Relaxed structures: Fm-3m PbS(100) on Fm-3m ScN(100)

5 cells of PbS(100) on 8 of ScN(100), with [031] along [001]; the film is strained by −4.2% and −4.2% in the plane and +1.2% along its normal. The learned potential PET-MAD placed the film on the substrate, for up to three pairs of terminations. DFT then relaxed up to 6 Å on each side of the interface, with the rest of the substrate held and the rest of the film rigid, and the same atoms of each slab alone.

The interface (80 N, 40 Pb, 40 S and 80 Sc atoms), relaxed in r2SCAN+rVV10:
240
Lattice="6.3688 6.3688 0 -6.3688 6.3688 0 0 0 57.6" pbc="T T F"
N -3.184 3.183 6.719
N 0 3.183 6.719
Sc -1.592 4.775 6.747
Sc 1.592 4.775 6.747
N -3.184 6.367 6.719
N 0 6.367 6.719
N 3.185 6.367 6.719
Sc -4.777 7.96 6.747
Sc -1.592 7.96 6.747
Sc 1.592 7.96 6.747
Sc 4.777 7.96 6.747
N -3.184 9.552 6.719
N 0 9.552 6.719
Sc -1.592 11.144 6.747
Sc 1.592 11.144 6.747
N 0 12.736 6.719
N 1.591 1.591 8.904
Sc -3.182 3.185 8.92
Sc 0.003 3.185 8.92
N -1.594 4.775 8.904
N 1.591 4.775 8.904
N 4.775 4.775 8.904
Sc -6.366 6.369 8.92
Sc -3.182 6.369 8.92
Sc 0.003 6.369 8.92
Sc 3.187 6.369 8.92
N -1.594 7.96 8.904
N 1.591 7.96 8.904
N 4.775 7.96 8.904
Sc -3.182 9.553 8.92
Sc 0.003 9.553 8.92
N 1.591 11.144 8.904
N 0 0 11.139
Sc -1.592 1.592 11.139
Sc 1.592 1.592 11.139
N -3.184 3.184 11.139
N 0 3.184 11.139
N 3.184 3.184 11.139
Sc -4.777 4.777 11.139
Sc -1.592 4.777 11.139
Sc 1.592 4.777 11.139
Sc 4.777 4.777 11.139
N -3.184 6.369 11.139
N 0 6.369 11.139
N 3.184 6.369 11.139
Sc -1.592 7.961 11.139
Sc 1.592 7.961 11.139
N 0 9.553 11.139
Sc 0 0 13.391
N -1.592 1.592 13.391
N 1.592 1.592 13.391
Sc -3.184 3.184 13.391
Sc 0 3.184 13.391
Sc 3.184 3.184 13.391
N -4.777 4.777 13.391
N -1.592 4.777 13.391
N 1.592 4.777 13.391
N 4.777 4.777 13.391
Sc -3.184 6.369 13.391
Sc 0 6.369 13.391
Sc 3.184 6.369 13.391
N -1.592 7.961 13.391
N 1.592 7.961 13.391
Sc 0 9.553 13.391
N 0 0 15.642
Sc -1.592 1.592 15.642
Sc 1.592 1.592 15.642
N -3.184 3.184 15.642
N 0 3.184 15.642
N 3.184 3.184 15.642
Sc -4.777 4.777 15.642
Sc -1.592 4.777 15.642
Sc 1.592 4.777 15.642
Sc 4.777 4.777 15.642
N -3.184 6.369 15.642
N 0 6.369 15.642
N 3.184 6.369 15.642
Sc -1.592 7.961 15.642
Sc 1.592 7.961 15.642
N 0 9.553 15.642
Sc 0 0 17.894
N -1.592 1.592 17.894
N 1.592 1.592 17.894
Sc -3.184 3.184 17.894
Sc 0 3.184 17.894
Sc 3.184 3.184 17.894
N -4.777 4.777 17.894
N -1.592 4.777 17.894
N 1.592 4.777 17.894
N 4.777 4.777 17.894
Sc -3.184 6.369 17.894
Sc 0 6.369 17.894
Sc 3.184 6.369 17.894
N -1.592 7.961 17.894
N 1.592 7.961 17.894
Sc 0 9.553 17.894
N 0 0 20.146
Sc -1.592 1.592 20.146
Sc 1.592 1.592 20.146
N -3.184 3.184 20.146
N 0 3.184 20.146
N 3.184 3.184 20.146
Sc -4.777 4.777 20.146
Sc -1.592 4.777 20.146
Sc 1.592 4.777 20.146
Sc 4.777 4.777 20.146
N -3.184 6.369 20.146
N 0 6.369 20.146
N 3.184 6.369 20.146
Sc -1.592 7.961 20.146
Sc 1.592 7.961 20.146
N 0 9.553 20.146
N -1.594 1.595 22.366
N 1.599 1.598 22.379
Sc -3.187 3.19 22.381
Sc 0.001 3.191 22.381
N -4.773 4.779 22.379
N -1.596 4.783 22.387
N 1.59 4.776 22.381
Sc -6.363 6.368 22.376
Sc -3.179 6.374 22.388
Sc -0.006 6.37 22.389
Sc 3.179 6.366 22.378
N -1.589 7.961 22.402
N 1.587 7.957 22.381
Sc 0.001 9.547 22.386
Sc -3.18 9.551 22.385
N -1.587 11.139 22.374
Sc -1.596 1.599 24.579
N -0.006 3.196 24.62
Sc -4.767 4.782 24.621
Sc -1.6 4.802 24.647
Sc 1.583 4.779 24.625
N -6.359 6.374 24.597
N 3.18 6.359 24.604
Sc 1.571 7.95 24.632
Sc -4.755 7.97 24.622
N 3.176 9.559 24.623
Sc -1.582 11.127 24.608
N -3.175 6.389 24.66
N -0.017 6.367 24.663
Sc -1.585 7.954 24.671
N 0.006 9.538 24.651
N -3.167 9.55 24.65
Sc -0.018 0.022 26.737
N 4.762 7.949 26.722
N 1.564 1.631 26.793
Sc -0.022 3.155 26.778
N -4.779 4.801 26.788
N 1.601 4.763 26.797
Sc 3.216 6.367 26.751
N 1.62 7.92 26.812
Sc 3.185 9.526 26.78
N -1.547 11.168 26.766
Sc 3.184 3.244 26.851
N -1.631 4.749 26.857
Sc 0.03 6.315 26.932
Sc -3.25 6.382 26.914
Sc 0.056 9.588 26.863
N -1.578 7.983 26.985
Pb -1.398 8.165 29.66
Pb -2.509 4.393 29.815
S -0.028 5.691 29.801
S -3.864 6.853 29.827
Pb 2.454 7.02 29.842
S 1.173 9.492 29.834
Pb 1.242 3.059 29.852
S 3.703 4.35 29.887
Pb -0.116 11.965 29.853
S -1.311 1.844 30.029
S -0.063 12.012 32.638
S 1.215 3.101 32.699
S -2.603 4.381 32.743
S 2.475 6.932 32.672
Pb -1.338 1.837 32.804
Pb 3.756 4.353 32.76
Pb -0.073 5.675 32.786
Pb -3.855 6.918 32.774
Pb 1.19 9.467 32.752
S -1.34 8.193 32.864
S -1.33 1.839 35.82
Pb 1.218 3.113 35.82
Pb -2.604 4.387 35.82
S 3.765 4.387 35.82
S -0.056 5.66 35.82
S -3.877 6.934 35.82
Pb 2.491 6.934 35.82
Pb -1.33 8.208 35.82
S 1.217 9.482 35.82
Pb -0.056 12.029 35.82
Pb -1.33 1.839 38.829
S 1.218 3.113 38.829
S -2.604 4.387 38.829
Pb 3.765 4.387 38.829
Pb -0.056 5.66 38.829
Pb -3.877 6.934 38.829
S 2.491 6.934 38.829
S -1.33 8.208 38.829
Pb 1.217 9.482 38.829
S -0.056 12.029 38.829
S -1.33 1.839 41.839
Pb 1.218 3.113 41.839
Pb -2.604 4.387 41.839
S 3.765 4.387 41.839
S -0.056 5.66 41.839
S -3.877 6.934 41.839
Pb 2.491 6.934 41.839
Pb -1.33 8.208 41.839
S 1.217 9.482 41.839
Pb -0.056 12.029 41.839
Pb -1.33 1.839 44.848
S 1.218 3.113 44.848
S -2.604 4.387 44.848
Pb 3.765 4.387 44.848
Pb -0.056 5.66 44.848
Pb -3.877 6.934 44.848
S 2.491 6.934 44.848
S -1.33 8.208 44.848
Pb 1.217 9.482 44.848
S -0.056 12.029 44.848
Pb 1.223 3.113 47.955
Pb -2.598 4.387 47.955
Pb 2.497 6.934 47.955
Pb -1.324 8.208 47.955
Pb -0.051 12.029 47.955
S -1.322 1.837 48.059
S 3.773 4.384 48.059
S -0.048 5.658 48.059
S -3.87 6.932 48.059
S 1.226 9.479 48.059
S 1.218 3.108 50.758
S -2.603 4.382 50.758
S 2.492 6.93 50.758
S -1.329 8.204 50.758
S -0.055 12.025 50.758
Pb -1.33 1.835 50.903
Pb 3.765 4.383 50.903
Pb -0.057 5.656 50.903
Pb -3.878 6.93 50.903
Pb 1.217 9.477 50.903

The strained slab of Fm-3m PbS(100) alone (40 Pb and 40 S atoms), relaxed in r2SCAN+rVV10:
80
Lattice="6.3688 6.3688 0 -6.3688 6.3688 0 0 0 34.56" pbc="T T F"
Pb 1.222 3.12 6.711
Pb -2.599 4.394 6.711
Pb 2.496 6.941 6.711
Pb -1.326 8.215 6.711
Pb -0.052 12.036 6.711
S -1.324 1.846 6.859
S 3.771 4.394 6.859
S -0.05 5.668 6.859
S -3.872 6.941 6.859
S 1.223 9.489 6.859
S 1.224 3.123 9.553
S -2.597 4.396 9.553
S 2.498 6.944 9.553
S -1.324 8.217 9.553
S -0.05 12.039 9.553
Pb -1.326 1.851 9.659
Pb 3.769 4.399 9.659
Pb -0.052 5.672 9.659
Pb -3.873 6.946 9.659
Pb 1.222 9.494 9.659
S -1.329 1.851 12.766
Pb 1.219 3.125 12.766
Pb -2.602 4.399 12.766
S 3.766 4.399 12.766
S -0.055 5.673 12.766
S -3.876 6.946 12.766
Pb 2.493 6.946 12.766
Pb -1.329 8.22 12.766
S 1.219 9.494 12.766
Pb -0.055 12.041 12.766
Pb -1.329 1.851 15.775
S 1.219 3.125 15.775
S -2.602 4.399 15.775
Pb 3.766 4.399 15.775
Pb -0.055 5.673 15.775
Pb -3.876 6.946 15.775
S 2.493 6.946 15.775
S -1.329 8.22 15.775
Pb 1.219 9.494 15.775
S -0.055 12.041 15.775
S -1.329 1.851 18.784
Pb 1.219 3.125 18.784
Pb -2.602 4.399 18.784
S 3.766 4.399 18.784
S -0.055 5.673 18.784
S -3.876 6.946 18.784
Pb 2.493 6.946 18.784
Pb -1.329 8.22 18.784
S 1.219 9.494 18.784
Pb -0.055 12.041 18.784
Pb -1.329 1.851 21.793
S 1.219 3.125 21.793
S -2.602 4.399 21.793
Pb 3.766 4.399 21.793
Pb -0.055 5.673 21.793
Pb -3.876 6.946 21.793
S 2.493 6.946 21.793
S -1.329 8.22 21.793
Pb 1.219 9.494 21.793
S -0.055 12.041 21.793
Pb 1.225 3.125 24.901
Pb -2.596 4.399 24.901
Pb 2.498 6.946 24.901
Pb -1.323 8.22 24.901
Pb -0.049 12.041 24.901
S -1.321 1.849 25.005
S 3.775 4.397 25.005
S -0.047 5.67 25.005
S -3.868 6.944 25.005
S 1.227 9.492 25.005
S 1.22 3.121 27.703
S -2.601 4.394 27.703
S 2.494 6.942 27.703
S -1.328 8.216 27.703
S -0.054 12.037 27.703
Pb -1.329 1.847 27.849
Pb 3.766 4.395 27.849
Pb -0.055 5.668 27.849
Pb -3.876 6.942 27.849
Pb 1.219 9.49 27.849
